Triclinic CaReBr5Cl from first principles

CaReBr5Cl was modelled from CaMnCl6 (C2; itself a constructed crystal) by replacing 83.3% of the Cl by Br in an ordered pattern, then replacing Mn by Re.

How was it computed?
r2SCAN+rVV10: meta-GGA DFT, gave the structure
HSE06: hybrid DFT, at the r2SCAN+rVV10 geometry
rVV10: plane-wave DFT, relaxed for itself

Computing times, on virtual CPUs of a shared Intel Xeon server
Method | k-points | One run
r2SCAN+rVV10 | 5×5×4 | 3.4 min on 4 CPUs
rVV10 | 5×5×4 | 3.6 min on 2 CPUs
r2SCAN | 5×5×4 | 3.6 min on 2 CPUs
r2SCANh | 3×3×3 | 6.4 min on 2 CPUs
HSE06 | 3×3×3 | 3.6 min on 2 CPUs
One run is the wall time to compute the 8-atom cell from scratch, at fixed geometry with those k-points, plus any analysis of its bands, orbitals and charges, which differs between methods.

Spin-orbit coupling is left out of the properties listed below, though the crystal holds Re. The formation energy's elemental references include the Br2 molecule. Bulk CaReBr5Cl was computed with parallel spins. At its relaxed geometry under rVV10, the lower of two antiparallel starts ends about 20 meV per magnetic atom lower, so the moment, gap and stability given are not the ground state's.

What does the calculation predict?
Property | r2SCAN+rVV10 | HSE06 | rVV10
Band gap (eV) | 1.55 | 2.53 | 0.78
Formation energy (eV/atom) | −1.394 | n/a | −1.268
Spin moment per atom (μB) | 0.38 | 0.38 | 0.38
Volume per atom (Å³) | 30.29 | n/a | 30.31

In r2SCAN+rVV10 the valence edge is mainly Re d and Br p; the conduction edge is mainly Re d.

What is known of its stability?
At 0 K, r2SCAN+rVV10 finds no imaginary vibration at the zone centre.

Where are the atoms?
The crystal is triclinic (P1). Its primitive cell in extended XYZ format, in Å:
8
Lattice="3.358 -5.8494 -0.0559 3.4403 5.8964 0.0116 -2.2463 0.0239 6.0834" pbc="T T T"
Br 1.034 2.194 1.558
Br 3.548 2.242 4.552
Br 4.327 -0.124 1.466
Br 0.145 -0.129 4.536
Br 3.182 -1.949 4.61
Cl 1.423 -1.95 1.329
Ca 0.009 -0.018 0.069
Re 1.127 -1.902 6.048